Relaxed structures from a DFT study of interstitial H next to interstitial H in AlAs (F-43m)

They can include metastable forms and reference structures, such as a clean host or a free molecule. Learned potentials proposed many of the starting structures, and made any amorphous part.

A periodic cell (Al128As128H2), relaxed in HSE06:
258
Lattice="-11.3649 11.3649 11.3649 11.3649 -11.3649 11.3649 11.3649 11.3649 -11.3649" pbc="T T T"
Al 11.364 8.524 -8.523
Al 8.524 11.365 -8.523
As 7.102 7.105 -7.101
As 12.784 7.104 -7.103
As 9.944 9.945 -7.102
As 7.104 12.785 -7.103
Al 5.681 5.684 -5.681
Al 11.364 5.686 -5.679
Al 8.523 8.525 -5.681
Al 5.683 11.365 -5.684
Al 8.523 14.203 -5.679
As 7.101 4.267 -4.257
As 12.784 4.263 -4.261
As 4.26 7.104 -4.261
As 9.944 7.106 -4.259
As 15.624 7.102 -4.265
As 7.102 9.945 -4.261
As 4.264 12.787 -4.265
As 9.944 12.783 -4.259
Al 5.681 2.843 -2.839
Al 11.364 2.844 -2.838
Al 17.046 2.84 -2.842
Al 2.838 5.683 -2.84
Al 8.523 5.686 -2.838
Al 14.205 5.682 -2.841
Al 5.681 8.524 -2.841
Al 11.365 8.525 -2.839
Al 8.523 11.364 -2.839
Al 5.683 14.207 -2.841
Al 2.841 17.049 -2.842
As 1.419 1.42 -1.42
As 7.102 1.422 -1.419
As 12.784 1.421 -1.42
As 4.26 4.263 -1.42
As 9.944 4.265 -1.418
As 15.624 4.259 -1.422
As 7.101 7.105 -1.418
As 12.786 7.104 -1.42
As 4.26 9.945 -1.421
As 9.944 9.945 -1.419
As 7.101 12.785 -1.42
As 4.264 15.63 -1.422
As 1.421 18.47 -1.422
Al -0.001 0 0
Al 5.683 0 0.001
Al 11.364 0 0.001
Al 17.048 0 0.001
Al 2.843 2.838 0
Al 8.523 2.843 0.001
Al 14.204 2.84 0.001
Al 19.887 2.839 -0.001
Al 0.001 5.67 -0.001
Al 5.681 5.683 0.001
Al 11.365 5.685 0.001
Al 17.043 5.676 0
Al 2.84 8.52 -0.004
Al 8.522 8.525 0.001
Al 5.68 11.365 0.001
Al 2.845 14.213 0
Al 8.523 14.205 0.001
Al 0 17.05 -0.001
As 1.419 -1.42 1.421
As 7.104 -1.42 1.421
As 12.784 -1.42 1.421
As 18.469 -1.42 1.421
As -1.421 1.42 1.421
As 4.263 1.419 1.421
As 9.944 1.422 1.421
As 15.625 1.419 1.421
As 1.424 4.256 1.422
As 7.102 4.263 1.421
As 12.786 4.263 1.421
As 18.464 4.256 1.42
As -1.421 7.075 1.421
As 4.26 7.102 1.421
As 9.944 7.105 1.421
H -1.041 9.945 1.421
As 1.428 9.945 1.421
As 7.1 9.945 1.421
As -1.421 12.814 1.421
As 4.259 12.787 1.421
As 1.424 15.633 1.42
As -1.421 18.469 1.421
Al 5.683 -2.84 2.841
Al 11.364 -2.841 2.841
Al 17.048 -2.84 2.841
Al 2.84 0 2.841
Al 8.524 0 2.841
Al 14.205 0 2.841
Al 0 2.839 2.843
Al 5.683 2.84 2.841
Al 11.365 2.843 2.841
Al 17.045 2.838 2.842
Al -2.843 5.67 2.843
Al 2.845 5.676 2.842
Al 8.523 5.685 2.84
Al 14.207 5.683 2.841
Al 5.68 8.524 2.841
Al 11.365 8.525 2.841
Al 2.84 11.369 2.845
Al 8.522 11.364 2.841
Al 0.001 14.219 2.843
Al 5.681 14.207 2.841
Al -2.843 17.05 2.843
Al 2.843 17.051 2.842
Al 0.004 8.498 2.867
Al -2.846 11.391 2.867
As 12.784 -4.261 4.262
As 4.26 -1.421 4.26
As 9.944 -1.42 4.262
As 15.627 -1.42 4.26
As 1.421 1.419 4.263
As 7.104 1.421 4.262
As 12.786 1.422 4.26
As -1.42 4.256 4.266
As 4.264 4.259 4.264
As 9.944 4.265 4.26
As 15.628 4.263 4.262
As -4.257 7.102 4.264
As 1.432 7.089 4.277
As 7.101 7.104 4.261
As 12.787 7.105 4.26
As -1.421 9.945 4.291
As 4.259 9.944 4.263
As 9.944 9.945 4.261
As -4.274 12.801 4.277
As 1.414 12.787 4.264
As 7.101 12.784 4.26
As -1.422 15.633 4.266
As 4.26 15.626 4.262
Al 5.681 -5.683 5.681
Al 2.839 -2.841 5.681
Al 8.522 -2.842 5.68
Al 14.208 -2.841 5.68
Al 0 -0.001 5.684
Al 5.68 0.001 5.68
Al 11.365 0.001 5.68
Al 2.841 2.84 5.684
Al 8.523 2.844 5.68
Al 14.206 2.843 5.681
Al -5.681 5.683 5.682
Al -0.001 5.675 5.69
Al 5.683 5.682 5.683
Al 11.365 5.686 5.679
Al -2.843 8.523 5.696
Al 2.845 8.524 5.689
Al 8.523 8.525 5.681
Al -5.687 11.365 5.689
Al 0.001 11.366 5.696
Al 5.681 11.365 5.683
Al -2.841 14.214 5.69
Al 2.838 14.206 5.682
Al 8.523 14.203 5.679
As 12.784 -7.103 7.103
As 9.943 -4.266 7.098
As 1.421 -1.421 7.104
As 7.099 -1.421 7.098
As 12.789 -1.42 7.098
As 4.263 1.421 7.104
As 9.945 1.425 7.098
As -4.262 4.262 7.104
As 1.421 4.257 7.108
As 7.103 4.263 7.103
As 12.786 4.267 7.099
As -7.102 7.104 7.103
As -1.42 7.099 7.109
As 4.264 7.102 7.107
As 9.944 7.106 7.101
As -4.266 9.945 7.109
As 1.424 9.944 7.109
As 7.102 9.944 7.103
As -7.106 12.787 7.107
As -1.422 12.79 7.109
As 4.26 12.786 7.103
As 9.944 12.783 7.101
As 7.101 15.622 7.099
Al 8.524 -5.69 8.517
Al 5.678 -2.841 8.518
Al 11.366 -2.842 8.511
Al 2.842 0 8.524
Al 8.522 0.001 8.511
Al 14.21 0 8.518
Al 0 2.838 8.527
Al 5.684 2.841 8.524
Al 11.364 2.849 8.517
Al -2.841 5.68 8.527
Al 2.841 5.682 8.526
Al 8.523 5.686 8.521
Al -5.685 8.524 8.527
Al 0 8.523 8.527
Al 5.683 8.524 8.525
Al 11.365 8.525 8.523
Al -8.526 11.365 8.525
Al -2.843 11.366 8.527
Al 2.843 11.366 8.527
Al 8.523 11.364 8.523
As 9.943 -7.108 9.94
As 7.091 -4.276 9.93
As 12.779 -4.263 9.943
As 4.263 -1.421 9.944
As 9.944 -1.42 9.916
As 1.422 1.419 9.946
As 7.108 1.422 9.943
As 12.797 1.436 9.93
As -1.421 4.259 9.947
As 4.263 4.261 9.945
As 9.945 4.268 9.94
As -4.261 7.104 9.945
As 1.421 7.102 9.946
As 7.104 7.104 9.945
As -7.105 9.945 9.946
As -1.421 9.945 9.945
As 4.263 9.944 9.946
As 9.944 9.945 9.944
As 7.102 12.784 9.943
Al 8.519 -2.867 11.34
Al 11.369 0.026 11.339
Al 2.843 -2.841 11.365
Al 0 -0.001 11.366
Al 5.683 0.004 11.361
Al 2.842 2.842 11.366
Al 8.522 2.854 11.364
Al -5.682 5.684 11.366
Al 0 5.681 11.366
Al 5.68 5.686 11.365
Al -8.525 8.525 11.366
Al -2.841 8.524 11.366
Al 2.84 8.525 11.366
Al 8.524 8.524 11.365
As 4.263 -4.263 12.786
As 1.422 -1.42 12.786
As 7.095 -1.42 12.786
H 9.564 -1.421 12.787
As -1.421 1.419 12.786
As 4.263 1.422 12.786
As -4.263 4.261 12.786
As 1.421 4.261 12.786
As 7.099 4.268 12.787
As -7.102 7.105 12.785
As -1.421 7.102 12.786
As 4.26 7.105 12.786
Al 5.683 -2.845 14.21
Al 2.843 0 14.206
Al 0 2.84 14.205
Al 5.678 2.848 14.207
Al -2.842 5.681 14.206
Al 2.839 5.684 14.206
As 4.263 -1.42 15.628
As 1.422 1.42 15.626
As -1.421 4.259 15.625
As 4.259 4.266 15.628
As -4.263 7.102 15.625
Al 2.842 -2.841 17.048
Al 0 -0.001 17.046
Al 2.84 2.842 17.048
Al -0.001 5.68 17.044
As 1.421 -1.42 18.468
Al -0.001 2.838 19.886

A periodic cell (Al128As128H2), relaxed in DD-r2SCAN (12.1% exact exchange):
258
Lattice="-11.335 11.335 11.335 11.335 -11.335 11.335 11.335 11.335 -11.335" pbc="T T T"
Al 11.334 8.501 -8.501
Al 8.501 11.335 -8.501
As 7.083 7.086 -7.083
As 12.75 7.085 -7.084
As 9.918 9.918 -7.083
As 7.085 12.751 -7.084
Al 5.666 5.669 -5.666
Al 11.334 5.671 -5.664
Al 8.501 8.502 -5.666
Al 5.668 11.334 -5.669
Al 8.501 14.165 -5.664
As 15.582 7.083 -4.254
As 4.253 12.753 -4.254
As 7.083 4.255 -4.246
As 12.751 4.251 -4.25
As 4.249 7.085 -4.25
As 9.917 7.087 -4.248
As 7.083 9.918 -4.25
As 9.918 12.749 -4.248
Al 5.666 2.835 -2.832
Al 11.334 2.837 -2.83
Al 8.5 5.671 -2.83
Al 14.168 5.667 -2.834
Al 5.666 8.501 -2.834
Al 11.335 8.502 -2.832
Al 8.5 11.334 -2.832
Al 5.668 14.169 -2.834
Al 2.834 17.004 -2.835
As 1.415 1.416 -1.416
As 7.083 1.418 -1.415
As 12.75 1.417 -1.416
As 15.582 4.247 -1.418
As 4.249 4.251 -1.416
As 9.917 4.253 -1.414
As 7.082 7.086 -1.415
As 12.753 7.085 -1.416
As 4.248 9.918 -1.418
As 9.918 9.918 -1.415
As 7.082 12.751 -1.416
As 4.253 15.589 -1.418
As 1.417 18.421 -1.418
Al -0.001 0 0
Al 5.668 -0.001 0.001
Al 11.334 0 0
Al 17.003 -0.001 0.001
Al 2.835 2.83 0
Al 8.501 2.835 0.001
Al 14.167 2.832 0.001
Al 19.835 2.831 -0.001
Al 0.001 5.654 -0.001
Al 5.666 5.667 0
Al 11.335 5.669 0.001
Al 16.998 5.661 0
Al 2.832 8.497 -0.004
Al 8.5 8.502 0.001
Al 5.664 11.335 0
Al 2.837 14.175 0
Al 8.5 14.167 0.001
Al 0 17.005 -0.001
As 1.415 -1.417 1.417
As 7.085 -1.417 1.417
As 12.75 -1.417 1.417
As 18.42 -1.417 1.417
As -1.417 1.416 1.417
As 4.251 1.415 1.417
As 9.918 1.418 1.417
As 15.584 1.415 1.417
As 1.42 4.244 1.418
As 18.415 4.244 1.416
As 7.083 4.251 1.417
As 12.752 4.251 1.417
As -1.417 7.054 1.417
As 4.248 7.083 1.417
As 9.918 7.086 1.417
H -1.041 9.918 1.417
As 1.424 9.918 1.417
As 7.081 9.918 1.417
As -1.417 12.782 1.417
As 4.248 12.753 1.417
As 9.917 12.75 1.417
As 1.42 15.592 1.416
As -1.417 18.42 1.417
Al 5.668 -2.833 2.833
Al 11.334 -2.834 2.834
Al 17.003 -2.833 2.833
Al 2.832 -0.001 2.833
Al 8.501 0 2.834
Al 14.167 -0.001 2.833
Al 0 2.831 2.835
Al 5.668 2.832 2.833
Al 11.335 2.835 2.833
Al 17 2.83 2.834
Al -2.836 5.654 2.835
Al 2.837 5.661 2.834
Al 8.5 5.669 2.833
Al 14.169 5.667 2.834
Al 5.664 8.501 2.834
Al 11.335 8.502 2.833
Al 2.832 11.339 2.838
Al 8.5 11.334 2.833
Al 0.001 14.182 2.835
Al 5.666 14.169 2.834
Al -2.835 17.005 2.835
Al 2.835 17.006 2.834
Al 0.004 8.474 2.861
Al -2.839 11.362 2.861
As 4.249 -1.417 4.249
As 15.586 -1.417 4.249
As 12.752 1.418 4.249
As 9.918 4.253 4.248
As 7.082 7.085 4.25
As 12.753 7.086 4.249
As 9.917 9.918 4.249
As 7.082 12.75 4.249
As 12.75 -4.251 4.25
As 9.918 -1.417 4.25
As 1.417 1.415 4.252
As 7.085 1.417 4.25
As -1.416 4.245 4.255
As 4.253 4.247 4.252
As 15.587 4.251 4.251
As -4.245 7.083 4.253
As 1.428 7.069 4.266
As -1.417 9.918 4.281
As 4.248 9.918 4.252
As -4.263 12.767 4.266
As 1.41 12.753 4.252
As -1.418 15.591 4.255
As 4.249 15.585 4.251
Al 2.832 -2.833 5.666
Al 8.5 -2.835 5.665
Al 14.17 -2.834 5.664
Al 0 -0.001 5.669
Al 5.665 0 5.664
Al 11.335 0.001 5.665
Al 2.834 2.832 5.669
Al 8.501 2.837 5.664
Al 14.169 2.835 5.666
Al -5.666 5.668 5.667
Al -0.001 5.66 5.675
Al 5.667 5.667 5.668
Al 11.335 5.671 5.664
Al -2.836 8.5 5.681
Al 2.837 8.501 5.674
Al 8.5 8.502 5.666
Al -5.672 11.335 5.674
Al 0.001 11.336 5.681
Al 5.666 11.335 5.668
Al -2.833 14.176 5.675
Al 2.831 14.168 5.667
Al 8.5 14.165 5.664
Al 5.666 17.001 5.666
As 12.75 -7.085 7.084
As 9.916 -4.255 7.079
As 1.417 -1.417 7.085
As 7.08 -1.418 7.078
As 12.755 -1.416 7.078
As 4.252 1.417 7.085
As 9.919 1.421 7.079
As -4.25 4.25 7.085
As 1.418 4.246 7.089
As 7.085 4.251 7.084
As 12.753 4.255 7.08
As -7.083 7.085 7.084
As -1.416 7.08 7.091
As 4.253 7.083 7.088
As 9.918 7.087 7.082
As -4.255 9.919 7.091
As 1.42 9.917 7.091
As 7.083 9.918 7.084
As 9.917 12.749 7.082
As -7.088 12.753 7.088
As -1.418 12.756 7.091
As 4.249 12.752 7.084
As 7.082 15.581 7.08
Al 8.502 -5.675 8.494
Al 14.166 -5.667 8.502
Al 5.663 -2.834 8.495
Al 11.336 -2.835 8.488
Al 2.834 0 8.501
Al 8.499 0.001 8.488
Al 14.172 0 8.495
Al 0 2.83 8.505
Al 5.669 2.833 8.502
Al 11.334 2.841 8.494
Al -2.834 5.664 8.505
Al 2.834 5.666 8.503
Al 8.501 5.671 8.498
Al -5.67 8.501 8.505
Al 0 8.5 8.504
Al 5.668 8.502 8.503
Al 11.334 8.502 8.5
Al -8.503 11.334 8.503
Al -2.835 11.336 8.504
Al 2.835 11.335 8.505
Al 8.501 11.334 8.5
Al 5.666 14.167 8.5
As 9.916 -7.09 9.914
As 7.072 -4.266 9.903
As 12.745 -4.252 9.917
As 4.252 -1.417 9.917
As 9.918 -1.417 9.888
As 1.418 1.415 9.92
As 7.09 1.418 9.917
As 12.763 1.432 9.903
As -1.417 4.248 9.921
As 4.252 4.25 9.919
As 9.919 4.256 9.914
As -4.25 7.084 9.919
As 1.417 7.083 9.92
As 7.085 7.085 9.918
As -7.086 9.918 9.92
As -1.417 9.918 9.919
As 4.251 9.918 9.92
As 9.918 9.918 9.917
As 7.083 12.75 9.917
Al 8.496 -2.86 11.308
Al 2.836 -2.834 11.335
Al 0 -0.001 11.336
Al 5.668 0.004 11.331
Al 11.339 0.027 11.308
Al 2.834 2.834 11.335
Al 8.499 2.847 11.334
Al -5.667 5.669 11.336
Al 0 5.666 11.336
Al 5.665 5.671 11.335
Al -8.503 8.502 11.336
Al -2.833 8.501 11.335
Al 2.832 8.502 11.336
Al 8.501 8.502 11.335
As 4.252 -4.252 12.752
As 1.419 -1.417 12.752
As 7.076 -1.417 12.752
H 9.541 -1.417 12.753
As 4.252 1.418 12.752
As -4.252 4.25 12.752
As 1.417 4.25 12.752
As 7.08 4.257 12.753
As -7.084 7.086 12.752
As -1.417 7.083 12.752
As 4.249 7.086 12.752
Al 5.668 -2.838 14.173
Al 2.836 0 14.169
Al 0 2.832 14.168
Al 5.663 2.84 14.169
Al -2.834 5.666 14.168
Al 2.832 5.669 14.168
As 4.252 -1.417 15.587
As 1.418 1.416 15.585
As -1.418 4.248 15.583
As 4.247 4.254 15.587
As -4.252 7.083 15.584
Al 2.834 -2.834 17.003
Al 0 -0.001 17.001
Al 2.833 2.834 17.003
Al -0.001 5.664 16.999
As 1.417 -1.417 18.419
Al -0.001 2.83 19.833

A periodic cell (Al128As128H2), relaxed in r2SCAN:
258
Lattice="-11.3574 11.3574 11.3574 11.3574 -11.3574 11.3574 11.3574 11.3574 -11.3574" pbc="T T T"
Al 11.356 8.518 -8.518
Al 8.518 11.357 -8.518
As 7.097 7.1 -7.097
As 12.776 7.099 -7.098
As 9.937 9.938 -7.097
As 7.099 12.776 -7.098
Al 5.677 5.68 -5.677
Al 11.357 5.682 -5.675
Al 8.517 8.519 -5.677
Al 5.679 11.357 -5.68
Al 8.518 14.193 -5.675
As 7.097 4.264 -4.254
As 12.776 4.26 -4.258
As 4.257 7.099 -4.258
As 9.937 7.101 -4.256
As 15.613 7.097 -4.262
As 7.097 9.938 -4.258
As 4.261 12.778 -4.262
As 9.937 12.774 -4.256
Al 5.677 2.841 -2.837
Al 11.357 2.843 -2.836
Al 8.517 5.682 -2.836
Al 14.196 5.678 -2.839
Al 5.677 8.518 -2.839
Al 11.358 8.519 -2.837
Al 8.517 11.356 -2.837
Al 5.679 14.197 -2.839
Al 2.839 17.038 -2.84
As 1.418 1.419 -1.419
As 7.097 1.421 -1.418
As 12.776 1.419 -1.419
As 4.257 4.26 -1.419
As 9.937 4.262 -1.417
As 15.613 4.255 -1.421
As 7.096 7.1 -1.418
As 12.778 7.099 -1.419
As 4.256 9.938 -1.421
As 9.937 9.938 -1.418
As 7.096 12.776 -1.419
As 4.261 15.62 -1.421
As 1.42 18.457 -1.421
Al -0.001 0 0
Al 5.679 -0.001 0.001
Al 11.356 0 0.001
Al 17.036 -0.001 0.001
Al 2.841 2.836 0
Al 8.517 2.841 0.001
Al 14.195 2.838 0.001
Al 19.874 2.837 -0.001
Al 0.001 5.665 -0.001
Al 5.677 5.678 0
Al 11.358 5.681 0.001
Al 17.032 5.672 0
Al 2.838 8.514 -0.004
Al 8.516 8.519 0.001
Al 5.675 11.357 0
Al 2.843 14.203 0
Al 8.517 14.195 0.001
Al 0 17.039 -0.001
As 1.418 -1.42 1.42
As 7.099 -1.42 1.42
As 12.775 -1.42 1.42
As 18.457 -1.42 1.42
As -1.42 1.419 1.42
As 4.26 1.418 1.42
As 9.937 1.421 1.42
As 15.615 1.418 1.419
As 1.423 4.253 1.421
As 7.097 4.26 1.42
As 12.777 4.26 1.42
As 18.451 4.253 1.419
As -1.42 7.068 1.42
As 4.256 7.097 1.42
As 9.937 7.1 1.42
H -1.042 9.938 1.42
As 1.427 9.938 1.42
As 7.095 9.938 1.42
As -1.42 12.808 1.42
As 4.256 12.778 1.42
As 9.937 12.775 1.42
As 1.423 15.623 1.419
As -1.42 18.456 1.42
Al 5.679 -2.839 2.839
Al 11.356 -2.84 2.839
Al 17.036 -2.839 2.839
Al 2.838 -0.001 2.839
Al 8.518 0 2.839
Al 14.195 -0.001 2.839
Al 0 2.837 2.841
Al 5.679 2.838 2.839
Al 11.357 2.841 2.839
Al 17.033 2.836 2.84
Al -2.841 5.665 2.841
Al 2.843 5.672 2.84
Al 8.517 5.681 2.838
Al 14.197 5.678 2.839
Al 5.675 8.518 2.839
Al 11.358 8.519 2.839
Al 2.838 11.362 2.844
Al 8.516 11.356 2.839
Al 0.001 14.21 2.841
Al 5.677 14.197 2.839
Al -2.841 17.039 2.841
Al 2.841 17.039 2.84
Al 0.004 8.491 2.866
Al -2.844 11.384 2.866
As 12.776 -4.259 4.258
As 4.257 -1.42 4.257
As 9.937 -1.42 4.259
As 15.617 -1.419 4.257
As 1.42 1.418 4.261
As 7.099 1.419 4.258
As 12.777 1.421 4.257
As -1.419 4.253 4.264
As 4.261 4.256 4.261
As 9.937 4.262 4.257
As 15.617 4.26 4.259
As -4.254 7.097 4.261
As 1.431 7.083 4.274
As 7.096 7.099 4.258
As 12.778 7.1 4.257
As -1.42 9.938 4.29
As 4.256 9.938 4.26
As 9.937 9.938 4.257
As -4.272 12.792 4.274
As 1.413 12.779 4.261
As 7.096 12.775 4.257
As -1.421 15.622 4.264
As 4.257 15.616 4.259
Al 2.837 -2.839 5.677
Al 8.517 -2.841 5.676
Al 14.198 -2.84 5.676
Al 0 -0.001 5.68
Al 5.676 0 5.676
Al 11.358 0.001 5.676
Al 2.839 2.838 5.68
Al 8.518 2.843 5.675
Al 14.197 2.841 5.677
Al -5.677 5.679 5.679
Al -0.001 5.671 5.687
Al 5.679 5.678 5.679
Al 11.357 5.682 5.675
Al -2.841 8.517 5.693
Al 2.843 8.518 5.686
Al 8.517 8.519 5.677
Al -5.683 11.358 5.686
Al 0.001 11.359 5.693
Al 5.677 11.357 5.679
Al -2.839 14.204 5.687
Al 2.836 14.196 5.679
Al 8.517 14.193 5.675
Al 5.677 17.035 5.677
As 12.776 -7.099 7.098
As 9.936 -4.264 7.093
As 1.42 -1.42 7.099
As 7.094 -1.421 7.092
As 12.78 -1.419 7.092
As 4.26 1.419 7.099
As 9.938 1.424 7.093
As -4.259 4.258 7.099
As 1.42 4.254 7.103
As 7.099 4.26 7.098
As 12.778 4.264 7.094
As -7.097 7.098 7.098
As -1.419 7.094 7.105
As 4.261 7.097 7.102
As 9.937 7.101 7.096
As -4.264 9.939 7.105
As 1.423 9.937 7.105
As 7.097 9.938 7.098
As -7.102 12.778 7.102
As -1.421 12.782 7.105
As 4.257 12.777 7.098
As 9.937 12.774 7.096
As 7.097 15.611 7.094
Al 8.518 -5.686 8.511
Al 14.194 -5.678 8.519
Al 5.674 -2.84 8.512
Al 11.358 -2.841 8.505
Al 2.84 0 8.518
Al 8.516 0.001 8.505
Al 14.2 0 8.512
Al 0 2.836 8.522
Al 5.681 2.839 8.519
Al 11.356 2.847 8.511
Al -2.84 5.675 8.522
Al 2.839 5.677 8.52
Al 8.518 5.682 8.515
Al -5.682 8.518 8.522
Al 0 8.517 8.521
Al 5.679 8.518 8.52
Al 11.357 8.519 8.517
Al -8.52 11.357 8.52
Al -2.841 11.359 8.521
Al 2.841 11.358 8.522
Al 8.517 11.356 8.517
Al 5.677 14.195 8.517
As 9.936 -7.104 9.933
As 7.086 -4.274 9.923
As 12.77 -4.261 9.936
As 4.261 -1.42 9.937
As 9.937 -1.42 9.907
As 1.421 1.418 9.94
As 7.104 1.421 9.936
As 12.788 1.435 9.923
As -1.42 4.256 9.941
As 4.26 4.258 9.938
As 9.938 4.265 9.933
As -4.259 7.098 9.939
As 1.42 7.097 9.94
As 7.099 7.099 9.938
As -7.1 9.938 9.94
As -1.42 9.938 9.938
As 4.26 9.937 9.94
As 9.937 9.938 9.937
As 7.097 12.775 9.937
Al 8.513 -2.866 11.331
Al 11.361 0.026 11.331
Al 2.841 -2.839 11.358
Al 0 -0.001 11.359
Al 5.679 0.004 11.353
Al 2.84 2.839 11.358
Al 8.516 2.853 11.356
Al -5.678 5.68 11.358
Al 0 5.677 11.358
Al 5.676 5.682 11.357
Al -8.519 8.519 11.358
Al -2.839 8.518 11.358
Al 2.838 8.519 11.358
Al 8.518 8.518 11.357
As 4.261 -4.26 12.777
As 1.421 -1.42 12.777
As 7.09 -1.42 12.777
H 9.559 -1.42 12.778
As 4.261 1.421 12.777
As -4.26 4.258 12.777
As 1.42 4.258 12.777
As 7.094 4.265 12.778
As -7.098 7.1 12.777
As -1.42 7.097 12.777
As 4.257 7.1 12.778
Al 5.679 -2.844 14.201
Al 2.841 0 14.197
Al 0 2.837 14.196
Al 5.674 2.846 14.197
Al -2.84 5.677 14.196
Al 2.837 5.68 14.196
As 4.261 -1.42 15.618
As 1.421 1.419 15.616
As -1.42 4.256 15.614
As 4.256 4.262 15.618
As -4.26 7.097 15.615
Al 2.84 -2.839 17.036
Al 0 -0.001 17.034
Al 2.838 2.839 17.036
Al -0.001 5.675 17.033
As 1.42 -1.42 18.455
Al -0.001 2.836 19.872
